Relaxed structures: amorphous Hf54Y24Al11Ti11 oxide

A learned potential made each cell by melting and quenching, and DFT then relaxed it at 0 K.

A cell of the glass, with its volume free (Al4Hf19O64Ti4Y8), relaxed in r2SCAN+rVV10:
99
Lattice="10.7223 0 0 0 10.7223 0 0 0 10.7223" pbc="T T T"
O 4.875 0.713 0.285
O 7.016 1.91 0.439
O 9.4 7.379 0.543
Hf 1.723 9.05 0.553
Al 4.43 9.654 0.729
Ti 5.328 2.612 0.831
Hf 3.614 6.143 0.884
Al 1.659 1.616 1.058
Y 8.9 3.146 1.068
O 10.637 1.534 1.194
O 3.515 8.189 1.247
Y 7.361 8.262 1.238
O 4.767 4.314 1.489
Hf 0.162 6.41 1.621
O 2.393 0.145 1.873
O 2.505 2.663 2.125
O 2.042 5.529 2.15
O 0.973 8.271 2.228
O 5.577 9.393 2.203
O 7.355 4.558 2.31
O 5.093 6.549 2.305
O 10.01 4.671 2.352
O 5.047 1.795 2.499
O 8.309 9.714 2.741
Y 9.966 0.422 2.982
Al 3.42 1.206 3.1
O 8.278 1.846 3.053
Ti 5.754 4.947 3.134
O 7.517 7.191 3.149
Y 6.462 0.3 3.422
O 10.051 6.944 3.546
Hf 2.496 4.085 3.616
Hf 8.703 5.363 3.702
Hf 5.229 7.949 3.806
O 4.455 4.005 4.139
O 4.267 0.036 4.239
O 10.499 9.542 4.334
Y 1.336 7.931 4.407
Hf 8.598 8.513 4.391
O 2.931 2.146 4.55
O 7.018 4.155 4.703
O 3.518 8.341 4.711
O 2.674 5.899 4.762
O 5.653 6.246 4.773
O 6.558 9.085 4.873
O 10.399 1.541 4.978
Hf 8.181 2.378 5.025
O 9.442 4.047 5.087
O 1.28 3.921 5.214
O 8.432 0.065 5.319
O 6.281 1.617 5.385
O 8.312 6.58 5.487
Hf 4.496 2.647 5.785
Hf 3.55 9.969 5.952
O 0.568 6.584 6.083
O 1.606 9.721 6.148
Hf 10.43 10.559 6.215
Ti 2.044 5.319 6.321
Hf 6.751 5.441 6.308
O 9.547 8.542 6.37
Hf 10.667 3.055 6.468
Ti 9.681 6.799 6.844
Y 6.843 10.448 6.83
O 3.951 1.057 6.912
O 8.696 2.443 6.987
O 3.357 3.936 6.961
O 5.873 3.788 7.235
O 4.841 9.253 7.357
O 0.619 1.395 7.48
O 5.475 6.321 7.56
O 0.542 4.524 7.718
O 8.346 5.482 7.754
O 2.682 6.188 7.902
O 7.447 8.762 8.013
O 9.514 10.471 8.113
Hf 4.308 4.87 8.577
O 6.396 0.823 8.696
Y 7.341 2.836 8.746
O 10.162 7.145 8.673
Hf 5.708 7.964 8.754
Y 3.763 1.039 9.099
Hf 1.237 5.649 9.286
Hf 10.671 1.007 9.387
Hf 9.082 8.908 9.36
O 9.32 2.336 9.692
O 4.846 3.067 9.691
Hf 8.723 5.844 9.759
O 4.723 6.493 9.933
O 7.401 7.318 9.895
O 1.826 1.624 10.035
O 2.806 4.757 10.089
O 3.157 9.84 10.071
O 0.14 9.799 10.204
O 7.621 4.362 10.307
Al 6.601 0.248 10.354
O 5.772 9.253 10.354
O 10.461 5.048 10.566
O 1.56 7.083 10.699
O 8.122 10.074 10.661

A cell of the glass, with its volume free (Al4Hf19O64Ti4Y8), relaxed in r2SCAN+rVV10:
99
Lattice="10.5466 0 0 0 10.5466 0 0 0 10.5466" pbc="T T T"
O 6.719 9.649 0.128
O 0.654 4.263 0.173
O 3.186 0.891 0.263
O 8.663 3.622 0.433
O 4.979 6.38 0.447
Y 9.812 5.944 0.54
Al 5.851 7.957 0.566
O 3.321 4.691 0.707
O 7.715 7.263 0.654
O 4.204 8.85 0.744
Hf 8.193 0.267 0.938
O 0.197 1.323 0.961
O 1.274 9.309 1.084
O 1.298 6.489 1.399
O 6.822 1.65 1.546
Ti 7.198 3.609 1.587
Ti 1.793 4.608 1.713
Hf 2.1 0.587 1.906
O 1.896 2.768 2.172
O 6.871 5.352 2.168
O 5.206 3.434 2.331
Hf 4.744 5.423 2.264
O 8.229 9.261 2.327
O 5.81 7.854 2.388
O 10.446 4.624 2.501
O 4.262 0.496 2.645
Hf 10.272 2.561 2.708
O 9.677 6.989 2.691
O 9.067 0.909 2.825
O 3.232 7.265 2.775
Hf 7.667 7.295 2.82
Hf 1.019 7.969 2.834
Hf 4.245 9.025 2.926
O 8.21 3.231 3.227
O 2.903 4.872 3.304
O 2.271 9.563 3.397
Hf 5.541 1.807 3.471
O 1.075 1.231 3.728
Ti 8.578 10.026 3.973
O 10.346 9.229 4.124
O 5.105 5.696 4.327
O 1.179 6.598 4.312
Hf 9.929 5.461 4.382
O 7.938 6.089 4.439
O 7.032 0.756 4.457
Y 2.332 3.114 4.605
O 10.487 3.378 4.602
O 7.469 8.631 4.626
Hf 3.233 6.596 4.829
O 4.619 8.353 4.789
O 4.107 1.893 4.9
Al 0.703 10.544 4.927
Hf 8.301 2.352 5.184
O 6.304 3.139 5.154
O 9.568 0.663 5.532
Hf 6.61 5.083 5.574
O 8.607 4.294 5.81
O 2.812 5.033 6.01
Hf 6.163 8.489 6.184
O 1.764 0.071 6.322
O 10.102 6.407 6.281
O 2.55 7.925 6.364
O 1.78 2.837 6.652
O 5.91 6.616 6.746
Y 5.168 1.762 6.866
O 4.875 9.76 7.03
O 7.54 1.792 7.088
Al 3.047 9.579 7.068
O 7.622 9.141 7.525
Hf 9.27 5.049 7.588
Hf 1.049 7.178 7.557
Y 9.091 0.209 7.703
Al 1.873 1.466 7.703
Ti 2.469 4.341 7.732
O 10.525 8.882 7.738
O 7.083 4.506 7.77
O 3.454 0.839 7.995
O 4.295 3.701 8.039
O 0.738 5.142 8.031
O 9.431 3.222 8.367
O 3.098 6.043 8.575
O 0.536 0.793 8.706
Y 5.381 5.638 8.841
O 2.645 9.019 8.801
O 8.776 6.402 8.971
O 5.759 1.566 9.109
O 1.979 2.844 9.08
Hf 7.374 2.83 9.072
O 5.874 7.861 9.216
Hf 7.895 8.186 9.329
Y 4.669 10.155 9.534
O 0.747 7.377 9.635
Hf 0.743 9.44 9.647
O 8.592 1.32 9.736
Hf 0.056 2.573 9.881
O 9.286 9.482 10.07
Y 4.038 2.791 10.167
O 6.134 3.902 10.319
Y 2.864 7.144 10.506

A cell of the glass, with its volume free (Al3Hf19O64Ti4Y9), relaxed in r2SCAN+rVV10:
99
Lattice="10.8051 0 0 0 10.8051 0 0 0 10.8051" pbc="T T T"
Y 2.083 4.884 0.098
Hf 9.575 6.206 0.365
O 6.125 4.042 0.534
Hf 4.789 2.559 0.567
O 10.471 9.63 0.777
Y 8.052 2.873 0.864
O 0.629 6.794 0.944
Y 3.515 9.766 1.037
Y 0.451 0.932 1.115
Hf 6.858 8.431 1.198
O 3.532 4.018 1.462
O 9.473 4.662 1.648
O 8.746 7.587 1.618
O 6.087 6.545 1.665
O 2.972 7.888 2.312
Ti 9.851 9.031 2.334
O 1.36 4.812 2.42
O 5.339 9.139 2.393
O 2.122 10.698 2.389
O 7.044 1.333 2.457
O 4.369 1.95 2.513
O 9.528 2.26 2.473
O 1.174 2.332 2.855
Ti 10.568 3.711 2.852
Hf 1.463 6.824 2.916
O 8.113 9.571 2.995
O 6.718 4.149 3.097
O 10.418 10.732 3.112
Hf 2.883 3.319 3.25
Ti 6.503 5.836 3.349
O 10.763 7.927 3.478
Hf 8.62 0.829 3.653
Hf 5.941 2.371 3.818
Hf 4.267 8.275 3.911
Hf 1.465 0.233 4.224
O 4.926 6.225 4.19
O 7.92 6.385 4.524
O 10.267 4.123 4.587
O 7.743 2.329 4.718
O 4.455 3.671 4.694
O 2.615 6.963 4.71
O 2.115 4.44 4.9
O 3.171 9.659 4.9
O 2.572 1.829 5.006
O 5.916 8.688 5.106
Y 8.072 8.645 5.217
Al 3.607 5.446 5.261
O 5.379 1.141 5.401
O 0.014 1.485 5.367
O 0.466 9.781 5.423
O 8.488 10.801 5.515
Hf 9.114 5.281 5.763
Hf 1.033 3.078 6.092
O 10.538 6.691 6.183
Ti 4.022 2.149 6.307
Y 1.658 8.277 6.404
Y 4.933 9.938 6.618
Y 7.337 1.842 6.788
O 7.895 4.034 6.762
Hf 10.197 0.04 6.889
O 3.985 5.868 6.933
O 5.392 3.022 7.297
O 2.795 3.363 7.254
O 10.593 4.229 7.285
O 8.779 9.103 7.301
O 3.58 0.832 7.49
O 3.405 8.824 7.622
O 8.489 6.276 7.716
O 9.164 1.525 7.911
O 0.871 1.745 7.869
O 6.327 0.219 7.953
O 0.556 9.644 7.953
Hf 4.369 4.448 8.238
Hf 10.718 6.142 8.171
O 5.995 8.259 8.184
Al 7.716 4.787 8.326
O 1.65 6.942 8.401
Hf 7.907 8.11 8.763
O 6.149 5.121 8.895
Hf 4.141 7.754 9.082
Hf 2.49 1.493 9.154
Hf 10.272 2.824 9.164
O 9.849 7.465 9.523
O 8.569 4.005 9.623
O 3.683 3.179 9.75
Hf 6.127 10.744 9.831
O 0.071 4.96 9.851
Y 0.839 8.831 9.889
O 4.157 5.872 10.023
O 1.742 0.069 10.312
O 1.255 2.721 10.362
O 7.412 6.757 10.417
O 2.826 8.332 10.409
O 7.699 9.5 10.361
O 4.241 0.698 10.451
O 6.567 1.652 10.617
O 5.278 8.897 10.59
O 9.619 1.732 10.652
Al 5.961 5.647 10.688

A cell of the glass, with its volume free (Al4Hf19O64Ti4Y8), relaxed in r2SCAN+rVV10:
99
Lattice="10.7771 0 0 0 10.7771 0 0 0 10.7771" pbc="T T T"
O 3.254 8.494 0.066
O 10.182 3.935 0.157
O 4.922 6.017 0.161
O 3.552 3.631 0.308
O 0.379 9.491 0.278
Hf 7.434 9.613 0.536
Hf 9.876 1.615 0.616
O 6.005 8.206 0.634
Hf 1.465 3.998 0.697
O 6.236 3.593 0.792
Y 2.372 10.5 0.842
Hf 8.232 4.159 0.943
O 9.118 10.648 1.047
Ti 4.701 4.576 1.339
O 6.341 0.347 1.392
O 0.845 1.657 1.624
Hf 4.289 7.634 1.566
O 3.222 5.6 2.047
O 10.716 7.186 2.06
Hf 10.307 9.06 2.124
O 9.116 2.669 2.18
O 8.205 8.571 2.163
O 4.083 9.679 2.338
O 0.779 4.154 2.61
Al 5.216 0.248 2.742
O 8.124 5.231 2.679
O 5.807 6.764 2.754
O 1.409 9.646 2.797
O 4.551 1.828 2.98
O 5.496 4.313 3.188
Hf 10.676 2.425 3.514
Y 10.229 5.769 3.571
O 3.39 7.502 3.595
Al 2.766 5.79 3.763
Ti 6.632 5.7 3.86
Ti 2.802 9.255 3.869
O 9.438 10.163 3.898
O 6.278 10.346 3.994
Al 4.571 3.141 4.125
Hf 7.751 8.973 4.055
O 3.167 4.186 4.475
O 9.492 7.606 4.499
O 3.457 0.05 4.661
O 0.672 1.027 4.754
O 8.971 2.023 4.788
O 0.034 3.827 4.996
O 1.483 6.163 4.973
O 6.896 7.335 5.001
O 8.545 5.321 5.432
O 2.047 8.977 5.557
O 5.182 2.604 5.694
O 5.663 5.306 5.729
Hf 9.513 0.19 5.805
Y 5.382 0.384 5.894
Hf 1.979 0.302 6.108
Ti 8.762 7.101 6.101
O 8.433 9.158 6.117
Hf 9.134 3.508 6.161
Y 1.862 4.144 6.274
O 5.724 9.133 6.558
Hf 1.418 7.399 6.725
Hf 5.55 7.109 6.772
O 7.366 0.522 6.902
O 0.333 10.259 6.915
O 9.76 1.766 7.166
O 1.642 2.071 7.173
O 10.199 7.02 7.231
Hf 5.64 3.849 7.271
O 3.533 7.278 7.306
O 3.663 0.242 7.365
O 7.601 3.268 7.496
O 7.481 7.201 7.593
O 3.635 3.93 7.748
O 10.368 4.016 7.797
O 1.566 5.681 7.783
Hf 7.316 9.325 7.967
Al 0.317 2.457 8.35
O 5.593 5.633 8.397
O 9.078 10.261 8.415
Hf 8.195 1.454 8.529
O 1.408 8.387 8.509
Y 3.55 9.189 8.736
O 5.545 2.376 8.815
O 5.553 8.246 8.796
Y 3.26 1.938 8.897
Y 3.31 5.645 9.107
Hf 0.214 9.92 9.079
Y 10.442 5.65 9.245
O 1.953 0.077 9.397
O 10.28 1.299 9.452
O 6.858 0.086 9.587
O 1.465 3.003 9.636
O 8.033 8.384 9.808
Hf 6.618 6.857 9.857
O 8.18 5.597 10.29
O 8.049 2.305 10.45
O 1.499 5.668 10.464
O 4.096 0.855 10.679
Hf 5.898 1.708 10.703

A cell of the glass, with its volume free (Al5Hf19O65Ti3Y9), relaxed in r2SCAN+rVV10:
101
Lattice="10.764 0 0 0 10.764 0 0 0 10.764" pbc="T T T"
Y 0.698 5.518 0.009
O 8.082 8.011 0.037
Hf 0.86 9.53 0.039
Hf 6.445 9.543 0.061
O 1.847 0.617 0.298
Hf 9.413 1.678 0.339
Al 1.896 2.526 0.314
O 2.595 4.236 0.3
O 7.695 0.465 0.444
Hf 6.211 1.841 0.948
O 0.186 3.149 0.899
O 4.851 5.558 1.02
O 2.493 9.077 1.183
O 7.933 2.938 1.392
O 10.192 9.072 1.392
O 5.346 0.113 1.635
O 4.895 3.181 1.563
O 10.194 6.346 1.562
Ti 8.914 7.541 1.622
O 1.978 6.079 1.797
O 6.387 8.436 1.874
O 7.771 5.869 2.003
O 10.251 1.034 2.053
Y 3.116 0.252 2.242
O 2.319 2.41 2.162
Hf 3.345 4.516 2.306
Hf 5.921 6.562 2.457
Hf 2.736 7.74 2.642
Ti 8.049 4.08 2.851
Hf 0.425 2.58 3.034
Hf 10 10.087 3.128
O 9.786 4.091 3.163
O 4.072 6.355 3.371
O 8.154 0.047 3.521
O 9.252 8.074 3.485
O 1.27 10.51 3.475
O 3.914 9.161 3.691
Y 6.104 9.821 3.745
O 1.509 4.28 3.797
O 6.437 4.852 3.833
Y 10.734 6.128 3.876
O 7.674 2.626 4.103
O 4.051 3.706 4.069
O 1.534 7.596 4.107
O 6.397 7.626 4.351
O 5.088 1.092 4.708
O 10.42 1.726 4.765
Hf 5.889 3.056 4.939
O 2.363 1.704 5.073
O 8.824 5.816 5.137
O 10.045 10.089 5.225
Ti 2.537 3.834 5.291
Hf 8.486 1.036 5.384
Hf 1.136 0.044 5.528
Hf 6.802 6.085 5.53
Y 3.501 7.658 5.666
Y 8.885 8.365 5.773
O 7.347 10.018 5.825
Al 3.864 1.515 5.916
O 2.643 5.538 5.924
O 10.748 7.003 6.285
O 4.258 3.206 6.426
O 1.853 9.13 6.363
O 6.883 1.816 6.542
O 6.531 4.277 6.476
O 5.045 6.258 6.531
O 1.388 3.655 6.84
O 9.384 3.6 6.86
O 7.841 6.921 7.142
O 4.78 8.878 7.147
Hf 9.579 5.529 7.186
O 3.947 0.744 7.433
O 1.217 0.825 7.413
O 9.248 0.876 7.371
Al 4.913 4.714 7.381
Y 6.036 10.673 7.505
Al 2.122 5.22 7.633
Hf 10.756 2.38 7.821
O 9.868 8.944 7.824
Hf 0.884 8.002 7.878
O 2.758 7.094 7.975
Y 7.561 3.276 8.297
O 0.577 5.66 8.391
O 3.508 4.595 8.522
Al 9.14 10.323 8.584
O 5.928 4.878 8.909
Hf 3.979 8.538 8.877
Hf 2.664 0.866 8.987
O 8.709 5.23 8.964
O 7.465 9.869 8.955
O 2.147 9.585 9.058
Y 7.199 6.73 9.22
O 1.313 2.458 9.334
O 9.352 2.598 9.368
O 4.84 10.273 9.638
O 6.145 2.538 9.887
O 10.146 0.042 9.968
O 0.67 7.708 9.969
O 5.44 7.813 9.998
O 3.648 2.14 10.22
Hf 4.539 4.005 10.254

A cell of the glass, with its volume free (Al3Hf19O64Ti4Y9), relaxed in r2SCAN+rVV10:
99
Lattice="10.8785 0 0 0 10.8785 0 0 0 10.8785" pbc="T T T"
O 0.654 8.979 0.041
O 5.292 2.656 0.116
O 2.231 3.131 0.236
Hf 9.519 8.823 0.514
O 3.547 0.966 1.226
O 7.113 0.812 1.265
Hf 1.516 7.435 1.251
O 6.235 5.379 1.357
O 2.113 5.559 1.466
O 7.693 9.161 1.524
O 9.254 5.085 1.606
O 0.565 1.686 1.702
Y 6.081 7.667 1.816
O 10.083 10.095 2.112
O 10.341 7.495 2.236
Y 5.423 1.797 2.252
Y 1.937 3.651 2.412
O 4.508 9.268 2.617
Y 2.743 10.538 2.707
Hf 8.194 10.793 2.71
O 1.885 8.365 3.041
O 4.064 3.676 3.12
Ti 9.483 5.967 3.089
O 4.621 6.566 3.085
O 6.799 3.235 3.193
Al 0.073 1.272 3.377
Hf 5.779 4.925 3.365
O 9.247 1.426 3.625
O 7.437 6.447 3.585
O 0.077 5.037 3.656
O 6.66 0.411 3.895
O 4.012 1.013 3.893
Hf 10.626 8.855 3.887
O 0.972 2.59 4.153
Hf 3.73 7.951 4.173
O 8.661 9.403 4.236
O 0.804 10.703 4.152
O 9.586 7.13 4.86
O 5.753 8.623 4.905
Y 7.754 2.349 4.966
O 3.26 9.724 5.133
Hf 5.145 10.645 5.081
Y 3.883 2.783 5.187
Hf 7.622 7.866 5.178
Hf 0.147 4.015 5.432
O 5.518 4.543 5.386
O 2.92 6.706 5.407
O 0.577 8.582 5.726
O 5.724 1.787 5.798
O 9.084 3.895 5.776
O 2.251 3.885 6.032
O 2.505 1.245 6.424
Hf 1.557 10.245 6.387
O 0.459 5.698 6.588
O 7.14 6.516 6.629
O 8.279 1.383 6.923
Hf 2.483 5.675 6.988
Hf 10.205 7.321 6.996
O 8.521 8.725 7.017
Ti 6.05 5.136 7.088
O 5.107 10.752 7.079
O 10.775 0.008 7.169
O 0.138 2.828 7.211
Ti 1.829 2.471 7.628
O 4.41 5.721 7.581
Ti 5.964 1.613 7.697
O 6.729 3.491 7.702
Y 8.975 3.251 8.115
O 2.511 9.483 8.123
Hf 9.038 10.809 8.08
O 5.208 8.364 8.201
O 4.385 2.245 8.334
Al 4.257 9.828 8.283
O 9.23 6.044 8.429
O 0.106 8.324 8.423
O 2.273 4.08 8.488
O 2.341 6.746 8.744
Y 7.493 7.626 8.795
O 6.98 0.639 8.877
O 6.264 5.857 9.116
O 1.773 1.424 9.26
O 9.746 1.326 9.439
Hf 4.417 6.977 9.449
Al 1.584 8.379 9.363
O 8.531 9.587 9.769
O 4.419 10.737 9.786
O 10.836 3.865 10.037
O 8.059 4.024 10.099
Hf 3.669 1.703 10.245
Hf 2.014 4.997 10.255
O 4.075 5.177 10.365
Hf 9.49 5.444 10.458
Hf 0.361 2.016 10.582
Hf 6.116 4.422 10.561
O 0.468 6.359 10.629
O 5.8 8.063 10.624
Y 6.474 10.323 10.624
O 2.925 7.907 10.744
O 8.551 7.17 10.817
